Relaxed structures from a DFT study of the reaction O-H* + ZrCp(NMe2)3 → O-Zr(C5H5)(NMe2)2* + HNMe2 (first ligand exchange) on α-cristobalite SiO2(101) with 4.9 single silanols per nm²

They can include metastable forms and reference structures, such as a clean host or a free molecule. Learned potentials proposed many of the starting structures, and made any amorphous part.

A slab (C11H39N3O64Si32Zr), relaxed in r2SCAN+rVV10 with the first 40 atoms held:
150
Lattice="12.8567 0 0 -2.0524 12.6918 0 0 0 27.5" pbc="T T F"
H 7.08 2.814 6
H 3.353 5.987 6
H -0.375 9.16 6
H 8.755 12.333 6
H 1.73 0.184 6.474
H 10.859 3.357 6.474
H 7.132 6.53 6.474
H 3.405 9.703 6.474
O 5.86 1.102 7.332
O 2.133 4.275 7.332
O 11.262 7.448 7.332
O 7.535 10.621 7.332
Si 6.589 2.542 7.355
Si 2.862 5.715 7.355
Si -0.866 8.888 7.355
Si 8.264 12.061 7.355
Si 2.254 0.295 7.843
O 9.267 0.518 7.773
Si 11.383 3.467 7.843
O 5.539 3.691 7.773
Si 7.656 6.64 7.843
O 1.812 6.864 7.773
Si 3.929 9.813 7.843
O 10.941 10.037 7.773
O 0 2.816 7.898
O 9.129 5.989 7.898
O 5.402 9.162 7.898
O 1.675 12.335 7.898
Si 5.232 0.017 8.345
O 2.383 1.84 8.29
Si 1.505 3.19 8.345
O 11.512 5.013 8.29
Si 10.634 6.363 8.345
O 7.785 8.186 8.29
Si 6.907 9.536 8.345
O 4.058 11.358 8.29
O 7.806 2.577 8.414
O 4.078 5.75 8.414
O 0.351 8.923 8.414
O 9.481 12.096 8.414
Si 9.11 1.72 8.846
Si 10.772 11.238 8.846
O 10.407 2.68 8.863
Si 5.379 4.892 8.855
O 6.681 5.847 8.863
Si 1.651 8.066 8.858
O 2.953 9.021 8.864
O -0.773 12.185 8.867
O 5.246 0.622 9.847
O 1.531 3.826 9.825
O 10.661 7.006 9.823
O 6.936 10.179 9.821
O 8.948 1.125 10.335
O 10.493 10.675 10.332
O 5.204 4.315 10.357
O 1.466 7.512 10.366
O 0.149 2.094 11.235
O 9.227 5.32 11.23
O 5.522 8.476 11.223
Si 4.621 0.363 11.313
Si 0.887 3.537 11.271
Si 10.008 6.737 11.269
Si 6.286 9.903 11.266
O 1.763 11.649 11.292
O -0.157 4.714 11.632
O 8.983 7.928 11.632
O 5.253 11.09 11.624
O 3.613 1.571 11.688
Si 11.052 10.811 11.839
Si 9.447 1.338 11.859
Si 5.7 4.513 11.888
Si 1.947 7.679 11.907
O -0.342 10.141 11.898
O 10.917 0.714 12.108
O 7.172 3.895 12.124
O 3.432 7.091 12.115
O 9.569 2.905 12.223
O 5.807 6.074 12.278
Si 1.146 10.581 12.349
O -1.62 12.36 12.285
O 5.791 0.354 12.432
Si 12.467 1.063 12.372
O 2.056 3.565 12.385
Si 8.721 4.27 12.364
O 11.18 6.744 12.383
Si 4.98 7.457 12.37
O 2.025 9.232 12.358
O 7.454 9.935 12.383
O 8.383 0.575 12.795
Si 3.384 2.738 12.793
O 4.664 3.722 12.848
Si -0.371 5.866 12.755
O 0.918 6.837 12.831
Si 8.756 9.062 12.766
O 10.044 10.039 12.841
Si 5.098 12.228 12.766
O -0.172 1.745 13.836
O 8.944 4.931 13.836
O 5.175 8.163 13.822
O 1.171 11.208 13.848
H 0.655 12.006 13.996
H 0.73 1.752 14.183
O 3.011 2.098 14.239
H 9.85 4.893 14.175
O -0.746 5.18 14.184
H 6.07 8.18 14.188
O 8.391 8.373 14.194
O 5.01 11.556 14.239
H -0.319 4.347 14.407
H 8.782 7.518 14.397
H 4.869 10.61 14.388
H 8.183 11.908 14.585
H 10.038 1.656 14.692
H 6.463 1.983 14.743
H 3.72 1.833 14.851
H 2.681 12.621 14.98
C 6.053 1.594 15.665
C 9.663 1.581 15.722
H 3.48 8.824 15.67
C 7.918 11.907 15.655
C 5.111 0.539 15.787
H 2.776 10.44 15.773
H 8.944 2.386 15.879
H 7.463 10.93 15.869
N 9.067 0.298 15.982
H 8.855 11.96 16.232
C 3.376 9.709 16.316
H 10.531 1.769 16.377
H 5.662 8.378 16.652
N 4.669 10.251 16.697
Zr 5.246 12.288 16.77
C 6.387 2.024 16.969
C 4.875 0.321 17.168
H 7.083 2.811 17.221
H 2.794 9.388 17.197
C 5.461 9.218 17.336
H 2.173 12.258 17.587
H 6.418 9.614 17.681
C 5.664 1.239 17.893
H 4.945 8.79 18.212
H 9.877 0.479 18.436
N 6.038 12.109 18.672
H 5.717 1.32 18.968
C 9.251 0.072 19.229
H 4.342 11.042 19.307
C 5.226 11.532 19.723
H 7.805 12.062 19.823
H 8.975 0.899 19.906
H 5.786 10.775 20.293
H 4.887 12.291 20.448

A slab (C11H39N3O64Si32Zr), relaxed in r2SCAN+rVV10 with the first 40 atoms held:
150
Lattice="12.8567 0 0 -2.0524 12.6918 0 0 0 27.5" pbc="T T F"
H 7.08 2.814 6
H 3.353 5.987 6
H -0.375 9.16 6
H 8.755 12.333 6
H 1.73 0.184 6.474
H 10.859 3.357 6.474
H 7.132 6.53 6.474
H 3.405 9.703 6.474
O 5.86 1.102 7.332
O 2.133 4.275 7.332
O 11.262 7.448 7.332
O 7.535 10.621 7.332
Si 6.589 2.542 7.355
Si 2.862 5.715 7.355
Si -0.866 8.888 7.355
Si 8.264 12.061 7.355
Si 2.254 0.295 7.843
O 9.267 0.518 7.773
Si 11.383 3.467 7.843
O 5.539 3.691 7.773
Si 7.656 6.64 7.843
O 1.812 6.864 7.773
Si 3.929 9.813 7.843
O 10.941 10.037 7.773
O 0 2.816 7.898
O 9.129 5.989 7.898
O 5.402 9.162 7.898
O 1.675 12.335 7.898
Si 5.232 0.017 8.345
O 2.383 1.84 8.29
Si 1.505 3.19 8.345
O 11.512 5.013 8.29
Si 10.634 6.363 8.345
O 7.785 8.186 8.29
Si 6.907 9.536 8.345
O 4.058 11.358 8.29
O 7.806 2.577 8.414
O 4.078 5.75 8.414
O 0.351 8.923 8.414
O 9.481 12.096 8.414
Si 9.11 1.721 8.846
Si 10.774 11.237 8.847
O 10.407 2.68 8.862
Si 5.379 4.892 8.855
O 6.68 5.848 8.862
Si 1.65 8.064 8.853
O 2.951 9.022 8.864
O -0.773 12.185 8.867
O 1.532 3.841 9.816
O 10.665 7.01 9.821
O 6.937 10.183 9.82
O 5.224 0.618 9.851
O 8.952 1.134 10.34
O 10.513 10.653 10.328
O 5.207 4.32 10.358
O 1.463 7.487 10.352
O 0.157 2.117 11.233
O 9.219 5.337 11.227
O 5.496 8.505 11.22
Si 4.616 0.401 11.335
Si 0.888 3.563 11.263
Si 10.006 6.751 11.265
Si 6.28 9.921 11.264
O 1.753 11.69 11.359
O -0.168 4.736 11.611
O 8.984 7.946 11.618
O 5.259 11.119 11.621
O 3.628 1.621 11.713
Si 11.054 10.816 11.84
Si 9.457 1.358 11.862
Si 5.703 4.537 11.887
Si 1.946 7.667 11.888
O -0.344 10.135 11.946
O 10.927 0.744 12.115
O 7.17 3.911 12.132
O 3.431 7.077 12.107
O 9.569 2.927 12.223
O -1.626 12.37 12.242
O 5.827 6.104 12.254
O 2.031 9.225 12.31
O 5.809 0.396 12.43
Si 12.485 1.077 12.367
O 2.057 3.623 12.371
Si 8.719 4.289 12.363
O 11.172 6.756 12.387
Si 4.973 7.47 12.36
O 7.444 9.939 12.386
Si 1.153 10.579 12.365
Si -0.377 5.874 12.746
O 8.399 0.592 12.803
Si 3.376 2.795 12.809
O 0.912 6.849 12.828
Si 8.752 9.071 12.761
O 10.034 10.056 12.842
Si 5.105 12.257 12.762
O 4.66 3.777 12.859
O -0.129 1.742 13.833
O 8.947 4.957 13.834
O 5.158 8.17 13.817
O 1.2 11.25 13.845
H 0.778 1.716 14.171
H 9.853 4.911 14.171
O -0.743 5.178 14.172
H 6.051 8.181 14.188
O 8.401 8.365 14.185
O 4.998 11.575 14.233
O 2.975 2.215 14.266
H 8.753 7.483 14.347
H -0.308 4.346 14.389
H 4.9 10.622 14.369
H 0.928 10.71 14.59
H 8.201 11.899 14.595
H 10.101 1.643 14.674
H 6.482 2.035 14.725
H 3.654 1.833 14.845
H 4.698 0.03 14.964
H 3.439 8.874 15.632
C 6.084 1.641 15.65
C 9.686 1.595 15.691
C 7.92 11.916 15.66
C 5.121 0.607 15.774
H 8.966 2.406 15.8
H 2.801 10.52 15.753
H 7.453 10.947 15.883
N 9.074 0.321 15.956
C 3.364 9.754 16.29
H 8.848 11.969 16.252
H 10.53 1.793 16.372
H 5.6 8.354 16.647
N 4.668 10.259 16.675
Zr 5.253 12.305 16.731
C 6.446 2.052 16.952
C 4.902 0.379 17.157
H 7.163 2.82 17.202
H 2.766 9.445 17.166
C 5.424 9.206 17.324
H 2.187 12.331 17.583
H 6.391 9.578 17.668
C 5.721 1.273 17.88
H 4.894 8.8 18.202
H 9.903 0.455 18.386
N 6.057 12.098 18.627
H 5.791 1.341 18.955
C 9.28 0.046 19.18
H 4.353 11.05 19.27
C 5.247 11.525 19.681
H 7.833 12.026 19.763
H 9.017 0.868 19.867
H 5.801 10.758 20.243
H 4.924 12.285 20.413

A slab (C11H39N3O64Si32Zr), relaxed in r2SCAN+rVV10 with the first 40 atoms held:
150
Lattice="12.8567 0 0 -2.0524 12.6918 0 0 0 27.5" pbc="T T F"
H 7.08 2.814 6
H 3.353 5.987 6
H -0.375 9.16 6
H 8.755 12.333 6
H 1.73 0.184 6.474
H 10.859 3.357 6.474
H 7.132 6.53 6.474
H 3.405 9.703 6.474
O 5.86 1.102 7.332
O 2.133 4.275 7.332
O 11.262 7.448 7.332
O 7.535 10.621 7.332
Si 6.589 2.542 7.355
Si 2.862 5.715 7.355
Si -0.866 8.888 7.355
Si 8.264 12.061 7.355
Si 2.254 0.295 7.843
O 9.267 0.518 7.773
Si 11.383 3.467 7.843
O 5.539 3.691 7.773
Si 7.656 6.64 7.843
O 1.812 6.864 7.773
Si 3.929 9.813 7.843
O 10.941 10.037 7.773
O 0 2.816 7.898
O 9.129 5.989 7.898
O 5.402 9.162 7.898
O 1.675 12.335 7.898
Si 5.232 0.017 8.345
O 2.383 1.84 8.29
Si 1.505 3.19 8.345
O 11.512 5.013 8.29
Si 10.634 6.363 8.345
O 7.785 8.186 8.29
Si 6.907 9.536 8.345
O 4.058 11.358 8.29
O 7.806 2.577 8.414
O 4.078 5.75 8.414
O 0.351 8.923 8.414
O 9.481 12.096 8.414
Si 9.105 1.721 8.84
Si 5.379 4.889 8.846
Si 10.772 11.239 8.848
O 10.409 2.675 8.864
O 6.68 5.847 8.864
Si 1.653 8.068 8.856
O 2.954 9.021 8.864
O -0.774 12.185 8.868
O 1.538 3.81 9.831
O 10.687 6.994 9.831
O 6.936 10.182 9.82
O 5.251 0.618 9.852
O 8.889 1.136 10.32
O 5.199 4.272 10.327
O 10.499 10.675 10.337
O 1.487 7.519 10.371
O 9.271 5.272 11.207
O 5.535 8.507 11.245
Si 4.672 0.368 11.343
O 0.182 2.09 11.297
Si 0.933 3.523 11.293
Si 10.042 6.691 11.273
Si 6.302 9.936 11.282
O 1.799 11.657 11.32
O -0.12 4.702 11.647
O 3.657 1.572 11.73
O 9.009 7.868 11.652
O 5.303 11.127 11.664
Si 9.451 1.301 11.822
Si 5.742 4.488 11.835
Si 11.07 10.793 11.841
O 10.92 0.636 11.935
Si 1.993 7.693 11.903
O -0.313 10.143 11.873
O 7.209 3.844 12.045
O 3.47 7.086 12.118
O 9.633 2.867 12.22
O 5.873 6.061 12.159
Si 8.75 4.214 12.321
Si 5.031 7.426 12.341
O -1.635 12.332 12.331
Si 12.431 1.023 12.36
O 2.111 3.581 12.391
O 11.2 6.667 12.409
O 2.052 9.237 12.377
O 7.505 9.919 12.368
Si 1.166 10.587 12.355
O 5.832 0.355 12.462
O 8.424 0.585 12.815
Si 3.439 2.756 12.819
O 4.72 3.749 12.84
Si -0.303 5.859 12.759
O 0.965 6.852 12.838
Si 8.784 9.028 12.757
O 10.09 9.979 12.842
Si 5.132 12.215 12.876
O 8.914 4.885 13.805
O 5.273 7.999 13.843
O 12.547 1.598 13.871
O 1.135 11.198 13.865
H 12.396 2.534 14.03
H 0.572 11.969 13.999
H 6.201 8.093 14.104
H 9.772 4.765 14.226
O -0.553 5.147 14.214
O 8.402 8.343 14.192
O 3.13 2.199 14.301
O 5.058 11.543 14.3
H 8.76 7.463 14.354
H 8.149 12.107 14.432
H 9.989 1.853 14.697
H 6.413 2.041 14.818
H 4.663 -0.001 14.925
H 3.863 1.974 14.889
H 0.158 5.208 14.856
H 4.777 9.731 15.186
C 7.899 12.047 15.5
H 2.547 10.158 15.64
C 6.065 1.543 15.714
C 9.626 1.718 15.725
H 7.447 11.052 15.662
C 5.124 0.487 15.77
H 2.908 8.434 15.844
N 9.048 0.415 15.905
H 8.894 2.498 15.928
H 8.832 12.051 16.081
C 3.106 9.439 16.237
N 4.542 9.748 16.178
H 10.491 1.87 16.39
H 5.095 7.715 16.404
Zr 5.276 12.128 16.359
H 6.392 8.899 16.713
C 5.328 8.694 16.833
C 6.527 1.775 17.035
C 5.008 0.076 17.123
H 7.259 2.509 17.335
H 2.76 9.477 17.271
H 2.318 11.976 17.488
C 5.868 0.881 17.901
H 5.109 8.676 17.898
N 6.01 11.444 18.221
H 7.903 12.351 18.158
H 4.182 10.552 18.774
C 7.231 11.873 18.867
H 6.02 0.804 18.966
C 5.137 10.858 19.21
H 7.763 11.026 19.33
H 5.583 9.972 19.691
H 7.033 12.597 19.678
H 4.908 11.567 20.026

A slab (C11H39N3O64Si32Zr), relaxed in r2SCAN+rVV10 with the first 40 atoms held:
150
Lattice="12.8567 0 0 -2.0524 12.6918 0 0 0 27.5" pbc="T T F"
H 7.08 2.814 6
H 3.353 5.987 6
H -0.375 9.16 6
H 8.755 12.333 6
H 1.73 0.184 6.474
H 10.859 3.357 6.474
H 7.132 6.53 6.474
H 3.405 9.703 6.474
O 5.86 1.102 7.332
O 2.133 4.275 7.332
O 11.262 7.448 7.332
O 7.535 10.621 7.332
Si 6.589 2.542 7.355
Si 2.862 5.715 7.355
Si -0.866 8.888 7.355
Si 8.264 12.061 7.355
Si 2.254 0.294 7.843
O 9.266 0.518 7.774
Si 11.383 3.467 7.843
O 5.539 3.691 7.774
Si 7.656 6.64 7.843
O 1.812 6.864 7.774
Si 3.929 9.813 7.843
O 10.942 10.037 7.774
O 0 2.816 7.898
O 9.129 5.989 7.898
O 5.402 9.162 7.898
O 1.675 12.335 7.898
Si 5.232 0.017 8.345
O 2.383 1.84 8.29
Si 1.505 3.19 8.345
O 11.512 5.013 8.29
Si 10.634 6.363 8.345
O 7.785 8.186 8.29
Si 6.907 9.536 8.345
O 4.058 11.358 8.29
O 7.806 2.577 8.414
O 4.078 5.75 8.414
O 0.351 8.923 8.414
O 9.48 12.096 8.414
Si 9.102 1.72 8.847
Si 10.775 11.238 8.849
O 10.409 2.67 8.865
Si 5.378 4.892 8.855
O 6.681 5.848 8.863
Si 1.65 8.069 8.862
O 2.958 9.015 8.863
O -0.775 12.188 8.867
O 5.28 0.621 9.837
O 1.552 3.794 9.84
O 10.674 7.001 9.825
O 6.941 10.172 9.824
O 8.864 1.157 10.337
O 10.523 10.667 10.34
O 5.193 4.335 10.36
O 1.451 7.556 10.386
O 9.23 5.302 11.209
O 5.489 8.49 11.226
O 1.749 11.648 11.246
Si 4.613 0.358 11.281
O 0.076 2.142 11.263
Si 0.908 3.533 11.293
Si 10.009 6.72 11.26
Si 6.269 9.911 11.26
O 3.609 1.587 11.582
O -0.101 4.757 11.61
O 8.978 7.913 11.609
O 5.253 11.112 11.603
Si 9.374 1.341 11.859
Si 5.659 4.529 11.9
Si 1.907 7.746 11.933
Si 11.029 10.84 11.863
O 10.838 0.685 12.008
O -0.358 10.213 12.029
O 7.144 3.938 12.135
O 3.387 7.143 12.152
O 9.521 2.9 12.269
O 5.75 6.093 12.305
O -1.719 12.396 12.3
O 5.76 0.355 12.422
Si 12.36 1.091 12.352
O 2.052 3.512 12.433
Si 8.696 4.284 12.36
O 11.163 6.721 12.395
Si 4.94 7.485 12.379
O 1.982 9.285 12.418
O 7.43 9.909 12.388
Si 1.151 10.684 12.416
Si 8.741 9.04 12.745
O 8.339 0.578 12.827
Si 3.398 2.666 12.774
O 4.623 3.726 12.84
Si -0.363 5.869 12.751
O 10.01 10.04 12.845
Si 5.055 12.223 12.773
O 0.881 6.895 12.86
O 12.508 1.833 13.795
O 8.931 5.004 13.812
O 5.156 8.208 13.831
O 1.22 11.511 13.787
H 3.306 0.91 14.105
H 9.838 4.956 14.147
O 3.246 1.877 14.181
O -0.697 5.12 14.164
H 8.636 7.365 14.219
H 6.064 8.213 14.162
O 8.413 8.304 14.168
H 4.876 10.53 14.202
O 4.953 11.491 14.214
H -0.37 4.216 14.253
H -1.33 11.788 14.544
H -0.203 1.282 14.575
H -0.708 9.243 14.816
H 1.278 11.128 14.789
H -0.372 7.54 15.122
H 3.054 9.667 15.128
H 10.81 8.142 15.155
C -1.009 8.379 15.425
C -1.585 11.994 15.572
H 1.696 8.673 15.659
C 2.342 9.504 15.946
H 3.181 12.033 15.854
H 9.615 10.564 15.993
H 1.912 0.921 16.088
N 1.553 10.713 16.198
C 10.276 11.345 16.342
C 1.116 0.259 16.399
C 2.44 11.802 16.628
H 3.919 0.018 16.828
N -0.862 8.652 16.842
H 2.923 9.2 16.827
Zr -0.348 10.578 17.228
H -0.701 6.638 17.436
H 10.513 7.292 17.484
H 2.986 11.538 17.544
C 10.33 11.881 17.649
C 0.534 0.183 17.68
C 11.57 7.541 17.66
H 0.818 0.774 18.537
H 9.709 11.579 18.48
H 1.383 9.156 18.552
H -1.166 7.78 18.717
N -0.028 10.576 19.24
C 1.07 9.652 19.482
H 1.954 10.159 19.894
H 0.78 8.854 20.18
H -1.321 11.858 20.266
C -0.477 11.198 20.459
H 0.322 11.789 20.931
H -0.797 10.445 21.193

A slab (C9H32N2O64Si32Zr), relaxed in r2SCAN+rVV10 with the first 40 atoms held:
140
Lattice="12.8567 0 0 -2.0524 12.6918 0 0 0 27.5" pbc="T T F"
H 7.08 2.814 6
H 3.353 5.987 6
H -0.375 9.16 6
H 8.755 12.333 6
H 1.73 0.184 6.474
H 10.859 3.357 6.474
H 7.132 6.53 6.474
H 3.405 9.703 6.474
O 5.86 1.102 7.332
O 2.133 4.275 7.332
O 11.262 7.448 7.332
O 7.535 10.621 7.332
Si 6.589 2.542 7.355
Si 2.862 5.715 7.355
Si -0.866 8.888 7.355
Si 8.264 12.061 7.355
Si 2.254 0.295 7.843
O 9.267 0.518 7.773
Si 11.383 3.467 7.843
O 5.539 3.691 7.773
Si 7.656 6.64 7.843
O 1.812 6.864 7.773
Si 3.929 9.813 7.843
O 10.941 10.037 7.773
O 0 2.816 7.898
O 9.129 5.989 7.898
O 5.402 9.162 7.898
O 1.675 12.335 7.898
Si 5.232 0.017 8.345
O 2.383 1.84 8.29
Si 1.505 3.19 8.345
O 11.512 5.013 8.29
Si 10.634 6.363 8.345
O 7.785 8.186 8.29
Si 6.907 9.536 8.345
O 4.058 11.358 8.29
O 7.806 2.577 8.414
O 4.078 5.75 8.414
O 0.351 8.923 8.414
O 9.481 12.096 8.414
Si 10.778 11.238 8.85
Si 9.109 1.721 8.851
O 10.408 2.679 8.863
Si 5.376 4.891 8.86
O 6.68 5.846 8.864
Si 1.649 8.064 8.853
O 2.954 9.018 8.865
O -0.774 12.19 8.865
O 5.22 0.623 9.847
O 1.532 3.871 9.798
O 10.664 7.005 9.823
O 6.952 10.167 9.824
O 1.443 7.487 10.348
O 10.551 10.669 10.344
O 8.941 1.155 10.355
O 5.187 4.336 10.37
O 0.137 2.148 11.183
Si 0.874 3.592 11.234
O 9.18 5.356 11.226
O 5.469 8.512 11.229
Si 4.6 0.4 11.326
Si 9.986 6.76 11.26
Si 6.267 9.924 11.257
O 1.75 11.684 11.351
O -0.189 4.76 11.58
O 8.981 7.976 11.597
O 5.261 11.146 11.562
O 3.605 1.619 11.692
Si 9.424 1.381 11.885
Si 5.65 4.536 11.913
Si 1.912 7.683 11.886
Si 11.059 10.863 11.867
O 10.905 0.796 12.143
O 3.392 7.078 12.112
O -0.342 10.207 12.057
O 7.128 3.935 12.156
Si 12.463 1.143 12.346
O 9.515 2.949 12.263
O 2.044 3.652 12.337
O 5.771 6.105 12.297
O 2.025 9.234 12.299
O -1.658 12.427 12.256
O 5.799 0.412 12.417
Si 8.674 4.32 12.373
O 11.139 6.756 12.396
Si 4.928 7.479 12.361
O 7.412 9.932 12.4
Si 1.183 10.613 12.436
Si -0.4 5.878 12.734
Si 5.083 12.252 12.737
O 8.382 0.586 12.828
Si 3.323 2.769 12.806
O 0.874 6.869 12.829
Si 8.746 9.088 12.751
O 10.002 10.105 12.84
O 4.615 3.753 12.879
O -0.127 1.874 13.783
O 8.912 5.019 13.831
O 5.1 8.206 13.82
O 1.328 11.2 13.914
H 0.811 1.957 14.036
O -0.738 5.14 14.15
H 4.842 10.526 14.109
O 2.826 2.166 14.211
H -0.423 4.233 14.248
H 9.823 4.979 14.156
H 5.995 8.201 14.184
O 8.437 8.352 14.172
O 4.947 11.484 14.163
H 8.723 7.434 14.257
H 3.271 1.529 14.878
H 10.777 11.641 14.934
H -0.666 12.69 14.951
H 3.107 8.88 15.291
H 5.741 0.528 15.362
C -1.363 12.138 15.599
H 5.307 2.195 15.765
Zr 1.289 11.388 15.905
C 5.222 1.149 16.094
H 0.149 0.197 16.19
N 3.821 0.75 16.207
C 2.801 9.405 16.185
H 4.363 10.982 16.395
N -0.654 11.185 16.439
H 10.57 9.867 16.547
H 0.932 8.348 16.773
C 3.471 10.506 16.773
H 3.165 2.607 16.979
C 1.659 9.122 16.97
H 5.751 1.06 17.054
C 3.145 1.539 17.231
C -1.569 10.374 17.205
H 2.101 1.235 17.323
H -1.034 9.615 17.773
C 2.747 10.897 17.923
H 10.707 10.986 17.909
C 1.628 10.046 18.044
H 3.623 1.421 18.214
H 2.997 11.717 18.58
H 0.875 10.104 18.814

A slab (C9H32N2O64Si32Zr), relaxed in r2SCAN+rVV10 with the first 40 atoms held:
140
Lattice="12.8567 0 0 -2.0524 12.6918 0 0 0 27.5" pbc="T T F"
H 7.08 2.814 6
H 3.353 5.987 6
H -0.375 9.16 6
H 8.755 12.333 6
H 1.73 0.184 6.474
H 10.859 3.357 6.474
H 7.132 6.53 6.474
H 3.405 9.703 6.474
O 5.86 1.102 7.332
O 2.133 4.275 7.332
O 11.262 7.448 7.332
O 7.535 10.621 7.332
Si 6.589 2.542 7.355
Si 2.862 5.715 7.355
Si -0.866 8.888 7.355
Si 8.264 12.061 7.355
Si 2.254 0.295 7.843
O 9.267 0.518 7.773
Si 11.383 3.467 7.843
O 5.539 3.691 7.773
Si 7.656 6.64 7.843
O 1.812 6.864 7.773
Si 3.929 9.813 7.843
O 10.941 10.037 7.773
O 0 2.816 7.898
O 9.129 5.989 7.898
O 5.402 9.162 7.898
O 1.675 12.335 7.898
Si 5.232 0.017 8.345
O 2.383 1.84 8.29
Si 1.505 3.19 8.345
O 11.512 5.013 8.29
Si 10.634 6.363 8.345
O 7.785 8.186 8.29
Si 6.907 9.536 8.345
O 4.058 11.358 8.29
O 7.806 2.577 8.414
O 4.078 5.75 8.414
O 0.351 8.923 8.414
O 9.481 12.096 8.414
Si 10.776 11.238 8.845
Si 9.11 1.721 8.852
O 10.407 2.68 8.863
Si 5.377 4.891 8.858
O 6.68 5.846 8.864
Si 1.65 8.066 8.856
O 2.954 9.019 8.863
O -0.774 12.188 8.866
O 1.522 3.859 9.805
O 10.666 7.007 9.822
O 6.956 10.173 9.821
O 5.222 0.615 9.851
O 10.529 10.65 10.327
O 8.953 1.154 10.358
O 5.188 4.332 10.366
O 1.454 7.515 10.364
O 0.134 2.149 11.225
Si 0.875 3.591 11.25
O 9.199 5.339 11.218
O 5.465 8.513 11.209
Si 6.264 9.924 11.247
Si 4.598 0.401 11.33
Si 9.987 6.753 11.256
O 1.736 11.691 11.361
O -0.179 4.769 11.593
O 8.963 7.954 11.59
O 5.258 11.145 11.554
O 3.615 1.631 11.685
Si 11.042 10.839 11.846
Si 9.43 1.373 11.892
Si 5.657 4.539 11.906
Si 1.915 7.71 11.906
O -0.357 10.18 12.02
O 7.135 3.939 12.148
O 3.395 7.109 12.139
O 10.908 0.789 12.165
O -1.661 12.4 12.232
O 9.517 2.94 12.274
O 2.053 3.659 12.343
O 5.773 6.111 12.281
O 2.015 9.258 12.348
O 5.793 0.399 12.427
Si 12.472 1.119 12.372
Si 8.682 4.315 12.371
O 11.139 6.762 12.394
Si 4.941 7.489 12.357
O 7.405 9.924 12.395
Si 1.146 10.626 12.437
Si -0.398 5.892 12.74
Si 8.733 9.07 12.742
Si 5.082 12.241 12.737
O 8.379 0.578 12.824
Si 3.335 2.777 12.805
O 0.874 6.887 12.838
O 9.994 10.078 12.824
O 4.626 3.762 12.877
O -0.097 1.793 13.828
O 8.915 5.026 13.824
O 5.158 8.218 13.807
O 1.191 11.249 13.913
H 0.841 1.833 14.093
H 4.959 10.501 14.12
O 2.862 2.164 14.212
H 9.824 4.982 14.155
O -0.743 5.169 14.161
H 6.059 8.187 14.158
O 8.413 8.333 14.161
O 4.945 11.465 14.158
H -0.365 4.295 14.31
H 8.705 7.418 14.25
H -1.404 11.393 14.612
H 3.378 1.571 14.871
H 3.305 9.204 15.108
H 5.921 0.466 15.28
H 5.585 2.176 15.601
C -1.766 11.523 15.631
H 10.364 12.345 15.618
H 10.562 10.604 15.92
Zr 1.256 11.556 15.877
C 5.458 1.153 15.985
C 2.868 9.575 16.023
N 4.043 0.839 16.16
H 0.992 8.385 16.165
N -0.659 11.812 16.529
C 1.644 9.141 16.581
H 4.308 11.134 16.683
H 6.006 1.086 16.935
H 3.636 2.768 16.917
C 3.393 10.588 16.854
H 2.387 1.56 17.245
C 3.464 1.716 17.176
C 1.421 9.872 17.772
C 2.497 10.771 17.94
C -1.114 11.982 17.89
H 0.237 0.133 17.964
H 3.911 1.544 18.165
H -1.638 11.088 18.26
H 0.569 9.768 18.426
H -0.279 12.189 18.563
H 2.621 11.477 18.748
